Relaxed structures from a DFT study of Ir-Si divacancy in IrSi (Pnma)

They can include metastable forms and reference structures, such as a clean host or a free molecule. Learned potentials proposed many of the starting structures, and made any amorphous part.

A periodic cell (47 Ir and 47 Si atoms), relaxed in r2SCAN:
94
Lattice="0 -9.7603 6.2696 0 9.7603 6.2696 -11.0834 0 -6.2696" pbc="T T T"
Si -10.091 -2.338 -2.769
Si -10.096 0.707 -2.773
Si -10.088 4.049 -2.754
Ir -8.314 -4.015 -1.887
Ir -8.314 2.387 -1.887
Ir -8.29 -0.811 -1.843
Ir -11.079 -7.369 -1.268
Ir -5.534 -0.812 -1.292
Ir -5.521 2.376 -1.254
Ir -11.079 5.738 -1.268
Si -7.287 -5.669 -0.417
Si -7.281 -2.436 -0.386
Si -7.279 0.811 -0.384
Si -7.286 4.038 -0.416
Si -1.636 0.778 -0.314
Si -9.336 -4.059 0.342
Si -3.731 -0.816 0.331
Si -9.339 2.431 0.339
Si -9.348 -7.286 0.42
Si -9.319 -0.813 0.397
Si -9.348 5.655 0.42
Si -3.703 2.381 0.485
Ir -5.543 -5.695 1.294
Ir -11.075 -2.465 1.286
Ir -5.456 -2.375 1.289
Ir -5.452 0.746 1.29
Ir -11.076 0.837 1.284
Ir -5.542 4.071 1.295
Ir -8.446 -8.997 1.808
Ir -8.323 -5.64 1.831
Ir -8.285 -2.464 1.835
Ir -8.285 0.839 1.835
Ir -8.322 4.008 1.832
Ir -8.444 7.365 1.808
Ir -2.549 -2.286 1.868
Ir -0.071 -0.821 1.939
Ir -2.54 0.638 1.872
Ir -2.793 4.153 1.855
Si -1.07 -4.043 2.611
Si -1.082 2.417 2.605
Si -6.555 -7.3 2.733
Si -6.52 -4.053 2.722
Si -6.568 -0.814 2.746
Si -6.516 2.425 2.722
Si -6.556 5.673 2.734
Si -6.539 8.946 2.734
Si -4.544 -8.96 3.505
Si -10.065 -2.455 3.524
Si -4.503 -2.394 3.512
Si -10.067 0.827 3.522
Si -4.499 0.763 3.513
Si -10.087 4.08 3.518
Si -4.545 7.334 3.504
Si -4.517 -5.711 3.582
Si -4.517 4.083 3.584
Ir -8.312 -4.115 4.414
Ir -2.776 -3.951 4.374
Ir -8.373 -0.813 4.367
Ir -2.788 -0.82 4.441
Ir -2.776 2.322 4.374
Ir -8.31 2.481 4.414
Ir -2.775 8.946 4.397
Ir -2.762 -7.454 4.458
Ir -2.763 5.829 4.454
Ir -0.007 -3.966 4.856
Ir -0.009 2.335 4.853
Ir -5.542 -4.009 4.967
Ir -5.616 -0.814 4.997
Ir -0.015 -0.816 4.999
Ir -5.539 2.378 4.968
Ir -5.523 5.757 5.013
Si -1.785 -5.695 5.797
Si -7.367 -2.459 5.846
Si -7.365 0.829 5.849
Si -1.786 4.068 5.794
Si -1.755 -2.418 5.882
Si -1.758 0.786 5.879
Si -1.636 7.353 5.956
Si -3.795 -4.05 6.634
Si -9.329 -0.816 6.603
Si -3.813 -0.815 6.635
Si -3.791 2.424 6.639
Si -3.71 5.751 6.742
Ir -0.033 -5.675 7.516
Ir -0.032 4.047 7.516
Ir -5.608 -2.451 7.556
Ir -5.608 0.822 7.557
Ir -2.789 -2.425 8.09
Ir -2.789 0.794 8.09
Ir -2.793 3.996 8.12
Si -1.022 -4.051 9.02
Si -1.004 -0.814 8.995
Si -1.024 2.425 9.019
Ir -0.039 -0.814 11.344

A periodic cell (47 Ir and 47 Si atoms), relaxed in r2SCAN:
94
Lattice="0 -9.7603 6.2696 0 9.7603 6.2696 -11.0834 0 -6.2696" pbc="T T T"
Ir -11.073 0.766 -4.988
Si -10.086 0.714 -2.747
Si -10.044 4.048 -2.727
Ir -8.302 2.392 -1.853
Ir -8.321 -4.14 -1.822
Ir -8.32 -0.743 -1.823
Ir -11.061 -7.295 -1.296
Ir -5.527 -0.85 -1.278
Ir -11.06 2.411 -1.295
Ir -5.525 2.427 -1.288
Si -7.267 -5.685 -0.389
Si -7.324 -2.441 -0.435
Si -7.266 0.803 -0.39
Si -1.753 0.803 -0.421
Si -7.319 4.07 -0.405
Si -9.295 -7.336 0.419
Si -9.323 -4.038 0.367
Si -9.322 -0.844 0.365
Si -3.743 -0.833 0.393
Si -3.757 2.45 0.403
Si -9.294 2.455 0.42
Si -9.391 5.744 0.409
Si -9.391 8.896 0.411
Ir -11.059 -5.685 1.298
Ir -5.523 -5.677 1.3
Ir -11.048 -2.438 1.264
Ir -5.476 -2.441 1.276
Ir -11.059 0.798 1.298
Ir -5.523 0.796 1.3
Ir -11.073 4.114 1.281
Ir -5.522 4.108 1.282
Ir -8.297 -5.664 1.836
Ir -8.27 -2.44 1.844
Ir -8.297 0.781 1.835
Ir -2.758 0.798 1.83
Ir -2.743 4.091 1.843
Ir -8.32 7.32 1.787
Ir -8.294 -9.034 1.852
Ir -2.615 -2.441 1.884
Ir -8.295 4.154 1.851
Si -6.542 -7.339 2.715
Si -6.544 -4.058 2.741
Si -0.987 -4.006 2.719
Si -0.986 -0.876 2.719
Si -6.543 -0.823 2.741
Si -0.986 2.421 2.729
Si -6.541 2.458 2.715
Si -6.544 5.696 2.77
Si -6.543 8.943 2.769
Si -4.505 -8.963 3.542
Si -4.533 -5.688 3.539
Si -10.067 -2.44 3.516
Si -4.53 -2.441 3.514
Si -10.043 0.83 3.541
Si -4.533 0.807 3.54
Si -4.504 4.082 3.541
Si -10.086 4.164 3.522
Si -4.514 7.319 3.512
Ir -2.751 -7.288 4.42
Ir -8.335 -4.066 4.413
Ir -2.806 -4.055 4.402
Ir -8.335 -0.814 4.414
Ir -2.806 -0.828 4.401
Ir -2.75 2.406 4.421
Ir -8.301 2.486 4.416
Ir -2.764 5.758 4.418
Ir -2.765 8.882 4.419
Ir -5.571 -4.04 4.989
Ir -0.045 -3.969 4.955
Ir -0.045 -0.915 4.953
Ir -5.571 -0.842 4.989
Ir -5.525 2.454 4.982
Ir -5.527 5.727 4.992
Ir -0.015 5.719 5.006
Si -1.707 -5.652 5.846
Si -1.707 0.768 5.846
Si -1.752 4.077 5.848
Si -7.333 -2.44 5.887
Si -1.76 -2.441 5.86
Si -7.319 0.81 5.865
Si -1.647 7.32 5.951
Si -3.77 -4.067 6.649
Si -3.771 -0.816 6.648
Si -3.756 2.429 6.674
Si -3.743 5.712 6.661
Ir -5.523 -2.442 7.57
Ir -5.521 0.772 7.552
Ir -2.741 -2.441 8.098
Ir -2.743 0.786 8.113
Ir -2.757 4.083 8.099
Si -0.995 -4.051 9.006
Si -0.997 -0.831 9.009
Si -0.986 2.456 8.997
Ir -0.015 -0.839 11.277

A periodic cell (47 Ir and 47 Si atoms), relaxed in r2SCAN:
94
Lattice="0 -9.7603 6.2696 0 9.7603 6.2696 -11.0834 0 -6.2696" pbc="T T T"
Ir -11.081 0.636 -4.833
Si -10.064 4.035 -2.73
Si -10.069 0.766 -2.613
Ir -8.354 -4.165 -1.77
Ir -8.361 -0.638 -1.808
Ir -8.316 2.425 -1.837
Ir -5.537 -0.871 -1.263
Ir -5.55 2.422 -1.264
Si -7.393 -2.402 -0.436
Si -7.276 0.82 -0.355
Si -7.314 4.07 -0.373
Si -7.3 -5.675 -0.347
Si -1.756 0.834 -0.324
Si -9.433 -0.792 0.291
Si -9.347 -3.997 0.441
Si -3.772 -0.834 0.429
Si -3.801 2.442 0.443
Si -9.352 5.725 0.385
Si -9.292 -7.347 0.459
Si -9.313 2.455 0.476
Ir -11.059 -2.33 1.243
Ir -5.546 -5.662 1.317
Ir -5.561 -2.453 1.292
Ir -11.065 0.796 1.278
Ir -5.537 0.802 1.317
Ir -5.542 4.154 1.312
Ir -11.082 -5.798 1.353
Ir -8.287 7.311 1.841
Ir -8.309 -9.054 1.869
Ir -8.317 -5.644 1.863
Ir -2.793 -2.502 1.86
Ir -8.321 -2.343 1.866
Ir -8.297 0.728 1.872
Ir -2.781 0.795 1.889
Ir -2.768 4.08 1.852
Ir -8.312 4.187 1.874
Si -6.556 -7.348 2.721
Si -6.564 2.475 2.723
Si -6.577 -4.044 2.759
Si -1.098 -0.941 2.768
Si -6.53 -0.827 2.769
Si -1.005 2.376 2.787
Si -6.581 5.74 2.794
Si -6.559 8.909 2.783
Si -0.943 -3.963 2.866
Si -4.56 -2.468 3.539
Si -10.031 0.836 3.537
Si -4.54 4.098 3.543
Si -4.475 7.322 3.542
Si -4.54 -8.967 3.555
Si -4.548 -5.702 3.552
Si -10.096 -2.403 3.564
Si -4.562 0.848 3.576
Si -10.085 4.131 3.56
Ir -8.331 -4.066 4.444
Ir -2.806 -4.09 4.434
Ir -8.324 2.501 4.425
Ir -2.789 2.454 4.434
Ir -2.762 5.661 4.421
Ir -2.779 -7.317 4.453
Ir -8.297 -0.833 4.465
Ir -2.693 -0.822 4.456
Ir -2.759 8.999 4.452
Ir -0.002 -7.342 5.022
Ir -5.562 -4.078 5.005
Ir -5.503 -0.827 4.987
Ir -5.56 2.503 5.014
Ir -0.009 5.643 4.955
Ir -5.552 5.741 4.995
Ir -0.09 -4.169 5.132
Ir -0.007 2.467 5.051
Si -1.671 -2.419 5.83
Si -1.7 0.804 5.85
Si -1.757 -5.712 5.911
Si -7.283 -2.45 5.916
Si -7.309 0.825 5.879
Si -1.768 4.063 5.913
Si -1.756 7.318 5.859
Si -3.787 5.68 6.65
Si -3.746 -4.044 6.672
Si -9.326 -0.853 6.669
Si -3.731 -0.814 6.679
Si -3.784 2.44 6.694
Ir -0.012 7.319 7.531
Ir -5.48 -2.435 7.568
Ir -5.529 0.736 7.566
Ir -0.003 4.188 7.606
Ir -2.711 -2.432 8.142
Ir -2.755 0.827 8.136
Ir -2.769 4.09 8.138
Si -0.971 -4.07 8.967
Si -1 -0.779 9.04
Si -1.012 2.478 9.014
Ir -0.001 -0.705 11.274

A periodic cell (47 Ir and 47 Si atoms), relaxed in r2SCAN:
94
Lattice="0 -9.7603 6.2696 0 9.7603 6.2696 -11.0834 0 -6.2696" pbc="T T T"
Si -9.97 -0.73 -3.441
Si -10.075 3.985 -2.706
Ir -8.348 -4.122 -1.806
Ir -8.285 -0.807 -1.804
Ir -8.327 2.536 -1.779
Ir -5.507 -0.843 -1.257
Ir -5.541 2.449 -1.29
Si -1.779 0.811 -0.469
Si -7.32 -5.683 -0.378
Si -7.307 -2.459 -0.406
Si -7.306 0.835 -0.41
Si -7.341 4.095 -0.34
Si -9.33 -0.814 0.336
Si -3.77 2.498 0.338
Si -9.319 -7.357 0.395
Si -9.339 -4.053 0.424
Si -9.324 2.41 0.433
Si -3.733 -0.834 0.487
Si -9.357 5.791 0.499
Ir -0.012 0.776 1.219
Ir -11.065 -5.813 1.332
Ir -5.537 -5.705 1.292
Ir -5.49 -2.509 1.292
Ir -11.063 -2.382 1.26
Ir -11.071 0.729 1.291
Ir -5.536 0.891 1.292
Ir -5.533 4.084 1.291
Ir -11.065 4.171 1.323
Ir -8.284 -8.989 1.818
Ir -8.283 -2.409 1.846
Ir -2.783 0.956 1.836
Ir -2.739 4.062 1.839
Ir -8.364 7.536 1.821
Ir -8.314 -5.743 1.866
Ir -2.66 -2.592 1.901
Ir -8.309 0.775 1.859
Ir -8.316 4.064 1.888
Si -1.263 -0.816 2.618
Si -6.511 -0.811 2.702
Si -6.579 2.464 2.75
Si -6.458 8.966 2.747
Si -6.583 -7.319 2.772
Si -6.584 -4.089 2.751
Si -0.982 -4.014 2.777
Si -0.933 2.332 2.823
Si -6.623 5.696 2.753
Si -4.538 -5.693 3.511
Si -10.067 -2.474 3.498
Si -4.559 0.849 3.542
Si -4.522 4.088 3.517
Si -10.095 4.167 3.547
Si -4.525 7.299 3.522
Si -4.477 -8.947 3.579
Si -4.556 -2.474 3.55
Si -10.083 0.801 3.559
Ir -2.761 -7.228 4.393
Ir -8.344 -4.08 4.435
Ir -2.814 -4.095 4.425
Ir -8.317 -0.828 4.396
Ir -2.832 -0.783 4.413
Ir -8.331 2.461 4.439
Ir -2.785 2.456 4.427
Ir -2.769 5.7 4.4
Ir -2.764 8.812 4.465
Ir -0.051 -0.862 4.921
Ir -0.001 -7.275 4.965
Ir -5.583 -4.105 4.993
Ir -0.062 -3.986 5.017
Ir -5.559 -0.822 4.995
Ir -5.558 2.495 4.983
Ir -5.553 5.707 4.982
Ir -0.003 5.709 5.029
Ir -0.049 2.423 5.081
Si -1.764 -2.418 5.838
Si -1.708 0.788 5.846
Si -1.696 -5.655 5.882
Si -7.313 -2.44 5.884
Si -7.286 0.816 5.855
Si -1.71 4.073 5.869
Si -1.658 7.255 5.984
Si -9.378 -0.803 6.564
Si -3.778 5.659 6.619
Si -3.778 -4.086 6.652
Si -3.795 -0.801 6.703
Si -3.759 2.451 6.653
Ir -5.544 -2.514 7.569
Ir -5.514 0.892 7.567
Ir -2.76 -2.47 8.097
Ir -2.746 0.843 8.133
Ir -2.751 4.082 8.092
Si -0.961 -4.08 8.979
Si -1.054 -0.847 9.023
Si -0.95 2.455 8.981
Ir -0.027 -0.933 11.248

A periodic cell (47 Ir and 47 Si atoms), relaxed in r2SCAN:
94
Lattice="0 -9.7603 6.2696 0 9.7603 6.2696 -11.0834 0 -6.2696" pbc="T T T"
Ir -11.069 0.794 -4.978
Si -9.952 -2.424 -2.851
Si -10.033 4.093 -2.757
Si -10.072 0.823 -2.666
Ir -8.326 -3.963 -1.9
Ir -8.32 -0.837 -1.864
Ir -8.299 2.558 -1.806
Ir -11.068 -7.278 -1.28
Ir -11.064 -3.975 -1.276
Ir -5.547 -0.806 -1.276
Ir -5.533 2.46 -1.274
Ir -11.073 2.555 -1.268
Si -7.331 -5.703 -0.446
Si -7.303 -2.411 -0.372
Si -7.29 0.846 -0.4
Si -1.747 0.78 -0.421
Si -7.359 4.166 -0.275
Si -9.321 -7.358 0.398
Si -9.289 -4.035 0.422
Si -9.354 -0.796 0.394
Si -3.762 -0.839 0.412
Si -3.753 2.426 0.41
Si -9.3 2.499 0.417
Si -9.316 8.894 0.514
Ir -11.054 -5.699 1.302
Ir -5.54 -5.731 1.279
Ir -5.543 -2.394 1.309
Ir -5.522 0.81 1.31
Ir -11.061 0.869 1.282
Ir -5.496 4.038 1.292
Ir -11.025 7.492 1.319
Ir -11.031 3.963 1.358
Ir -8.293 -5.749 1.812
Ir -8.295 -8.925 1.909
Ir -2.764 -2.502 1.864
Ir -8.3 -2.337 1.862
Ir -8.299 0.788 1.879
Ir -2.752 0.791 1.864
Ir -2.74 4.051 1.863
Ir -8.212 3.955 1.991
Si -6.547 -4.074 2.717
Si -0.908 -4.033 2.691
Si -6.631 5.708 2.688
Si -6.602 8.933 2.707
Si -6.533 -7.328 2.771
Si -6.546 -0.798 2.803
Si -1.025 -0.811 2.772
Si -6.542 2.414 2.77
Si -0.988 2.438 2.755
Si -4.515 -5.711 3.507
Si -10.059 -2.484 3.527
Si -4.555 4.084 3.531
Si -4.572 7.314 3.536
Si -4.519 -8.952 3.553
Si -4.529 -2.467 3.554
Si -10.093 0.781 3.584
Si -4.5 0.809 3.572
Si -10.038 4.13 3.569
Ir -2.756 -7.294 4.444
Ir -8.29 -4.072 4.389
Ir -2.741 -4.085 4.419
Ir -2.765 -0.834 4.444
Ir -2.76 2.522 4.44
Ir -2.821 5.695 4.426
Ir -2.773 8.866 4.424
Ir -8.303 2.328 4.481
Ir -8.304 -0.995 4.563
Ir -5.51 -4.132 4.987
Ir -11.077 -0.923 4.997
Ir -0.005 -0.904 4.999
Ir -5.52 -0.841 5.017
Ir -5.532 2.448 4.98
Ir -5.591 5.696 4.999
Ir -0.014 5.679 4.968
Si -1.739 0.842 5.849
Si -1.724 -5.676 5.886
Si -7.206 -2.572 5.896
Si -1.771 -2.459 5.897
Si -7.296 0.744 5.915
Si -1.72 4.109 5.921
Si -1.743 7.278 5.91
Si -3.743 -4.1 6.666
Si -3.741 -0.786 6.703
Si -3.761 2.466 6.672
Si -3.826 5.691 6.668
Ir -5.61 -2.456 7.583
Ir -0.005 -2.465 7.592
Ir -5.513 0.822 7.562
Ir -2.799 -2.461 8.115
Ir -2.742 0.869 8.141
Ir -2.75 4.111 8.122
Si -1.018 -4.082 9.043
Si -0.993 -0.807 9.006
Si -1.003 2.453 9.049

A periodic cell (47 Ir and 47 Si atoms), relaxed in r2SCAN:
94
Lattice="0 -9.7603 6.2696 0 9.7603 6.2696 -11.0834 0 -6.2696" pbc="T T T"
Si -10.097 0.707 -2.694
Si -10.096 4.056 -2.718
Ir -10.426 -2.082 -2.551
Ir -8.291 -0.653 -1.865
Ir -8.359 -4.172 -1.817
Ir -8.321 2.445 -1.829
Ir -5.534 -0.806 -1.297
Ir -5.537 2.481 -1.264
Si -7.375 -2.416 -0.474
Si -7.309 -5.703 -0.373
Si -1.794 0.785 -0.392
Si -7.262 0.854 -0.366
Si -7.338 4.084 -0.37
Si -9.386 -0.757 0.279
Si -9.34 -7.329 0.394
Si -3.784 -0.861 0.398
Si -9.338 2.42 0.405
Si -3.768 2.435 0.449
Si -9.337 -4.049 0.45
Si -9.363 5.75 0.504
Ir -11.069 -2.303 1.202
Ir -5.547 -5.652 1.296
Ir -5.569 -2.466 1.258
Ir -0.024 0.746 1.329
Ir -5.532 0.774 1.311
Ir -5.545 4.111 1.29
Ir -2.741 -2.52 1.831
Ir -8.335 -2.333 1.827
Ir -2.774 4.13 1.834
Ir -8.306 -8.912 1.866
Ir -8.322 -5.727 1.868
Ir -8.3 0.784 1.858
Ir -2.781 0.751 1.857
Ir -8.315 4.025 1.866
Ir -8.429 7.443 1.945
Si -1.03 -1.022 2.605
Si -6.612 -4.049 2.743
Si -0.839 -3.798 2.713
Si -6.534 2.441 2.729
Si -6.612 5.692 2.748
Si -6.501 8.991 2.712
Si -6.545 -7.295 2.758
Si -6.549 -0.834 2.757
Si -1.009 2.406 2.753
Si -4.516 -8.922 3.548
Si -4.524 -5.66 3.529
Si -4.555 -2.469 3.503
Si -10.081 -2.395 3.52
Si -10.065 0.817 3.525
Si -10.094 4.068 3.508
Si -4.534 4.094 3.521
Si -4.555 7.32 3.511
Si -4.54 0.802 3.573
Ir -2.778 -7.297 4.431
Ir -2.769 -4.05 4.385
Ir -2.715 -0.868 4.384
Ir -8.329 -0.798 4.447
Ir -8.319 2.437 4.428
Ir -2.775 2.467 4.4
Ir -2.776 5.755 4.384
Ir -2.779 8.878 4.416
Ir -8.345 -4.053 4.452
Ir -0.018 -7.324 4.977
Ir -5.573 -4.047 4.989
Ir -5.548 -0.877 5.006
Ir -0.005 2.406 4.997
Ir -5.54 2.479 4.981
Ir -5.57 5.702 4.968
Ir -0.002 5.761 5.011
Ir -0.036 -4.222 5.074
Si -1.702 -2.424 5.828
Si -1.724 0.782 5.801
Si -1.748 4.115 5.847
Si -1.793 -5.688 5.891
Si -7.377 -2.429 5.934
Si -7.303 0.823 5.889
Si -1.686 7.311 5.935
Si -3.778 -4.041 6.627
Si -3.755 -0.794 6.644
Si -3.749 2.474 6.649
Si -3.797 5.692 6.607
Si -9.371 -0.791 6.7
Ir 0.001 0.795 7.52
Ir -5.521 0.88 7.544
Ir -0.008 -5.733 7.594
Ir -5.594 -2.465 7.57
Ir -0.002 4.132 7.571
Ir -2.774 -2.428 8.083
Ir -2.764 0.849 8.111
Ir -2.762 4.107 8.084
Si -0.99 -4.019 8.962
Si -1.032 -0.791 9.011
Si -1.035 2.474 8.992
Ir -0.025 -0.804 11.299
